Relaxed surfaces of AlNi7Cu4 (Pmmm)

Miller indices refer to the conventional cell with roughly a = 3.5 Å, b = 5.0 Å, c = 7.5 Å. A slab's termination, or an adsorbate's site, needn't be the most stable one. Unless it was free, the lattice is the bulk crystal's, which may come from another functional.

A (120) slab (4 Al, 16 Cu and 28 Ni atoms, net moment 9.1 μB), relaxed in RPBE:
48
Lattice="7.6366 0 0 0 8.8319 0 0 0 20.3979" pbc="T T F"
Cu 3.818 0.769 7.024
Cu 3.818 5.152 7.04
Ni 1.245 0.754 7.135
Ni 6.392 0.754 7.135
Al 0 2.951 7.06
Ni 2.525 2.95 7.126
Ni 5.112 2.95 7.126
Cu 2.519 7.373 7.054
Cu 5.118 7.373 7.054
Ni 1.249 5.143 7.151
Ni 6.388 5.143 7.151
Ni 0 7.368 7.162
Cu 3.818 3.698 9.143
Ni 2.55 5.898 9.141
Ni 5.087 5.898 9.141
Ni 0 1.495 9.169
Cu 2.539 1.474 9.164
Cu 5.097 1.474 9.164
Ni 1.257 3.69 9.168
Ni 6.38 3.69 9.168
Al 0 5.903 9.194
Ni 1.278 8.098 9.17
Cu 3.818 8.103 9.154
Ni 6.358 8.098 9.17
Al 0 0.004 11.204
Ni 1.257 2.218 11.23
Ni 6.38 2.218 11.23
Ni 0 4.413 11.229
Cu 2.539 4.433 11.234
Cu 5.097 4.433 11.234
Ni 1.278 6.642 11.228
Cu 3.818 6.636 11.244
Ni 6.358 6.642 11.228
Ni 2.55 0.009 11.257
Ni 5.087 0.009 11.257
Cu 3.818 2.209 11.255
Ni 1.249 0.765 13.247
Ni 6.388 0.765 13.247
Ni 0 7.371 13.235
Al 0 2.956 13.338
Ni 2.525 2.957 13.271
Ni 5.112 2.957 13.271
Ni 1.245 5.154 13.263
Ni 6.392 5.154 13.263
Cu 2.519 7.366 13.344
Cu 5.118 7.366 13.344
Cu 3.818 0.755 13.358
Cu 3.818 5.138 13.374

A (120) slab with H added as an adsorbate (4 Al, 16 Cu, 1 H and 28 Ni atoms, net moment 9.2 μB), relaxed in RPBE with the first 24 atoms held:
49
Lattice="7.6366 0 0 0 8.8319 0 0 0 20.3979" pbc="T T F"
Cu 3.818 0.769 5.774
Al 0 2.951 5.81
Cu 3.818 5.152 5.79
Cu 2.519 7.373 5.804
Cu 5.118 7.373 5.804
Ni 1.245 0.754 5.885
Ni 6.392 0.754 5.885
Ni 2.525 2.95 5.876
Ni 5.112 2.95 5.876
Ni 1.249 5.143 5.901
Ni 6.388 5.143 5.901
Ni 0 7.368 5.912
Ni 0 1.495 7.919
Cu 2.539 1.474 7.914
Cu 5.097 1.474 7.914
Ni 1.257 3.69 7.918
Cu 3.818 3.698 7.893
Ni 6.38 3.69 7.918
Al 0 5.903 7.944
Ni 2.55 5.898 7.891
Ni 5.087 5.898 7.891
Ni 1.278 8.098 7.92
Cu 3.818 8.103 7.904
Ni 6.358 8.098 7.92
Al 0 0.002 9.977
Ni 2.546 0.009 10.008
Ni 5.091 0.009 10.008
Ni 1.26 2.212 9.98
Cu 3.818 2.204 10
Ni 6.377 2.212 9.98
Ni 0 4.409 9.973
Cu 2.54 4.431 9.979
Cu 5.096 4.431 9.979
Ni 1.275 6.637 9.977
Cu 3.818 6.636 9.993
Ni 6.361 6.637 9.977
Ni 1.245 0.759 12.044
Ni 6.392 0.759 12.044
Ni 2.529 2.95 12.009
Ni 5.107 2.95 12.009
Ni 1.239 5.146 12
Ni 6.397 5.146 12
Ni 0 7.364 12.029
Cu 3.818 0.753 12.096
Al 0 2.946 12.079
Cu 3.818 5.129 12.119
Cu 2.529 7.353 12.09
Cu 5.107 7.353 12.09
H 0 8.817 12.947

A (120) slab with H added as an adsorbate (4 Al, 16 Cu, 1 H and 28 Ni atoms, net moment 9.2 μB), relaxed in RPBE with the first 24 atoms held:
49
Lattice="7.6366 0 0 0 8.8319 0 0 0 20.3979" pbc="T T F"
Cu 3.818 0.769 5.774
Al 0 2.951 5.81
Cu 3.818 5.152 5.79
Cu 2.519 7.373 5.804
Cu 5.118 7.373 5.804
Ni 1.245 0.754 5.885
Ni 6.392 0.754 5.885
Ni 2.525 2.95 5.876
Ni 5.112 2.95 5.876
Ni 1.249 5.143 5.901
Ni 6.388 5.143 5.901
Ni 0 7.368 5.912
Ni 0 1.495 7.919
Cu 2.539 1.474 7.914
Cu 5.097 1.474 7.914
Ni 1.257 3.69 7.918
Cu 3.818 3.698 7.893
Ni 6.38 3.69 7.918
Al 0 5.903 7.944
Ni 2.55 5.898 7.891
Ni 5.087 5.898 7.891
Ni 1.278 8.098 7.92
Cu 3.818 8.103 7.904
Ni 6.358 8.098 7.92
Al 0 0.005 9.953
Ni 2.55 0.006 10.007
Ni 5.087 0.006 10.007
Ni 1.258 2.219 9.976
Cu 3.818 2.206 10
Ni 6.379 2.219 9.976
Ni 0 4.417 9.976
Cu 2.533 4.434 9.99
Cu 5.103 4.434 9.99
Ni 1.276 6.644 9.978
Cu 3.818 6.632 9.992
Ni 6.36 6.644 9.978
Ni 1.248 0.761 11.991
Ni 6.389 0.761 11.991
Ni 2.532 2.945 12.014
Ni 5.104 2.945 12.014
Ni 1.262 5.131 12.046
Ni 6.375 5.131 12.046
Ni 0 7.386 12.022
Cu 3.818 0.751 12.108
Al 0 2.949 12.085
Cu 3.818 5.13 12.115
Cu 2.529 7.365 12.09
Cu 5.108 7.365 12.09
H 0 5.895 12.87

A (120) slab with H added as an adsorbate (4 Al, 16 Cu, 1 H and 28 Ni atoms, net moment 9.4 μB), relaxed in RPBE with the first 24 atoms held:
49
Lattice="7.6366 0 0 0 8.8319 0 0 0 20.3979" pbc="T T F"
Cu 3.818 0.769 5.774
Al 0 2.951 5.81
Cu 3.818 5.152 5.79
Cu 2.519 7.373 5.804
Cu 5.118 7.373 5.804
Ni 1.245 0.754 5.885
Ni 6.392 0.754 5.885
Ni 2.525 2.95 5.876
Ni 5.112 2.95 5.876
Ni 1.249 5.143 5.901
Ni 6.388 5.143 5.901
Ni 0 7.368 5.912
Ni 0 1.495 7.919
Cu 2.539 1.474 7.914
Cu 5.097 1.474 7.914
Ni 1.257 3.69 7.918
Cu 3.818 3.698 7.893
Ni 6.38 3.69 7.918
Al 0 5.903 7.944
Ni 2.55 5.898 7.891
Ni 5.087 5.898 7.891
Ni 1.278 8.098 7.92
Cu 3.818 8.103 7.904
Ni 6.358 8.098 7.92
Al 0.003 0.002 9.952
Ni 2.555 0.01 10.006
Ni 5.088 0.008 10.005
Ni 1.259 2.214 9.977
Cu 3.816 2.212 10.012
Ni 6.382 2.217 9.978
Ni 0.001 4.415 9.977
Cu 2.534 4.43 9.98
Cu 5.093 4.432 9.987
Ni 1.278 6.639 9.982
Cu 3.816 6.631 10
Ni 6.357 6.642 9.975
Ni 1.259 0.762 11.989
Ni 6.401 0.76 11.995
Ni 5.149 2.945 12.017
Ni 6.401 5.163 11.998
Ni 0.004 7.365 11.98
Cu 3.829 0.759 12.104
Al 0.022 2.96 12.078
Ni 2.545 2.96 12.061
Ni 1.266 5.157 12.054
Cu 2.526 7.382 12.093
Cu 5.124 7.368 12.092
Cu 3.845 5.142 12.157
H 2.44 4.363 12.97

A (120) slab with OH added as an adsorbate (4 Al, 16 Cu, 1 H, 28 Ni and 1 O atoms, net moment 9.9 μB), relaxed in RPBE with the first 24 atoms held:
50
Lattice="7.6366 0 0 0 8.8319 0 0 0 20.3979" pbc="T T F"
Cu 3.818 0.769 5.774
Al 0 2.951 5.81
Cu 3.818 5.152 5.79
Cu 2.519 7.373 5.804
Cu 5.118 7.373 5.804
Ni 1.245 0.754 5.885
Ni 6.392 0.754 5.885
Ni 2.525 2.95 5.876
Ni 5.112 2.95 5.876
Ni 1.249 5.143 5.901
Ni 6.388 5.143 5.901
Ni 0 7.368 5.912
Ni 0 1.495 7.919
Cu 2.539 1.474 7.914
Cu 5.097 1.474 7.914
Ni 1.257 3.69 7.918
Cu 3.818 3.698 7.893
Ni 6.38 3.69 7.918
Al 0 5.903 7.944
Ni 2.55 5.898 7.891
Ni 5.087 5.898 7.891
Ni 1.278 8.098 7.92
Cu 3.818 8.103 7.904
Ni 6.358 8.098 7.92
Al 0 0.003 9.969
Ni 2.534 0.006 10.021
Ni 5.103 0.006 10.021
Ni 1.242 2.217 10.01
Cu 3.818 2.193 9.979
Ni 6.395 2.217 10.01
Ni 0 4.412 9.981
Cu 2.54 4.43 9.97
Cu 5.096 4.43 9.97
Ni 1.283 6.639 9.968
Cu 3.818 6.634 9.983
Ni 6.354 6.639 9.968
Ni 1.302 0.684 12.02
Ni 6.335 0.684 12.02
Ni 2.563 2.958 11.978
Ni 5.074 2.958 11.978
Ni 1.255 5.128 12.008
Ni 6.382 5.128 12.008
Ni 0 7.292 11.971
Cu 3.818 0.732 12.094
Cu 3.818 5.123 12.121
Cu 2.53 7.321 12.092
Cu 5.107 7.321 12.092
Al 0 2.998 12.161
O 0 1.587 13.406
H 7.636 1.51 14.374

A (120) slab with OH added as an adsorbate (4 Al, 16 Cu, 1 H, 28 Ni and 1 O atoms, net moment 10.2 μB), relaxed in RPBE with the first 24 atoms held:
50
Lattice="7.6366 0 0 0 8.8319 0 0 0 20.3979" pbc="T T F"
Cu 3.818 0.769 5.774
Al 0 2.951 5.81
Cu 3.818 5.152 5.79
Cu 2.519 7.373 5.804
Cu 5.118 7.373 5.804
Ni 1.245 0.754 5.885
Ni 6.392 0.754 5.885
Ni 2.525 2.95 5.876
Ni 5.112 2.95 5.876
Ni 1.249 5.143 5.901
Ni 6.388 5.143 5.901
Ni 0 7.368 5.912
Ni 0 1.495 7.919
Cu 2.539 1.474 7.914
Cu 5.097 1.474 7.914
Ni 1.257 3.69 7.918
Cu 3.818 3.698 7.893
Ni 6.38 3.69 7.918
Al 0 5.903 7.944
Ni 2.55 5.898 7.891
Ni 5.087 5.898 7.891
Ni 1.278 8.098 7.92
Cu 3.818 8.103 7.904
Ni 6.358 8.098 7.92
Al 7.635 0 9.936
Ni 2.562 0.011 9.99
Ni 5.086 0.005 9.991
Ni 1.244 2.223 10.023
Cu 3.8 2.215 10.03
Ni 6.384 2.218 9.993
Ni 0.005 4.39 9.999
Cu 2.546 4.413 9.991
Cu 5.098 4.427 9.976
Ni 1.287 6.643 9.963
Cu 3.822 6.63 9.988
Ni 6.362 6.636 9.97
Ni 1.264 0.683 11.944
Ni 6.399 0.76 11.979
Ni 5.126 2.964 12.017
Ni 1.261 5.24 11.954
Ni 6.389 5.164 11.995
Ni 0.003 7.368 11.974
Cu 3.843 0.743 12.096
Ni 2.578 2.961 12.119
Cu 3.84 5.154 12.116
Cu 2.551 7.369 12.096
Cu 5.13 7.371 12.09
Al 7.61 2.961 12.227
O 1.162 2.962 13.652
H 1.211 3.689 14.296

A (120) slab with OH added as an adsorbate (4 Al, 16 Cu, 1 H, 28 Ni and 1 O atoms, net moment 10.3 μB), relaxed in RPBE with the first 24 atoms held:
50
Lattice="7.6366 0 0 0 8.8319 0 0 0 20.3979" pbc="T T F"
Cu 3.818 0.769 5.774
Al 0 2.951 5.81
Cu 3.818 5.152 5.79
Cu 2.519 7.373 5.804
Cu 5.118 7.373 5.804
Ni 1.245 0.754 5.885
Ni 6.392 0.754 5.885
Ni 2.525 2.95 5.876
Ni 5.112 2.95 5.876
Ni 1.249 5.143 5.901
Ni 6.388 5.143 5.901
Ni 0 7.368 5.912
Ni 0 1.495 7.919
Cu 2.539 1.474 7.914
Cu 5.097 1.474 7.914
Ni 1.257 3.69 7.918
Cu 3.818 3.698 7.893
Ni 6.38 3.69 7.918
Al 0 5.903 7.944
Ni 2.55 5.898 7.891
Ni 5.087 5.898 7.891
Ni 1.278 8.098 7.92
Cu 3.818 8.103 7.904
Ni 6.358 8.098 7.92
Al 0 0.004 9.941
Ni 2.548 0.006 9.996
Ni 5.088 0.006 9.996
Ni 1.251 2.225 9.993
Cu 3.818 2.204 9.972
Ni 6.386 2.225 9.993
Ni 0 4.4 10.011
Cu 2.534 4.438 9.983
Cu 5.103 4.438 9.983
Ni 1.284 6.629 9.99
Cu 3.818 6.639 9.99
Ni 6.353 6.629 9.99
Ni 1.255 0.748 11.99
Ni 6.382 0.748 11.99
Ni 2.559 2.93 11.976
Ni 5.077 2.93 11.976
Ni 1.277 5.201 12.042
Ni 6.36 5.201 12.042
Ni 0 7.407 11.968
Cu 3.818 0.748 12.098
Cu 3.818 5.139 12.109
Cu 2.53 7.38 12.097
Cu 5.107 7.38 12.097
Al 0 2.871 12.18
O 0 4.209 13.472
H 0 4.238 14.442
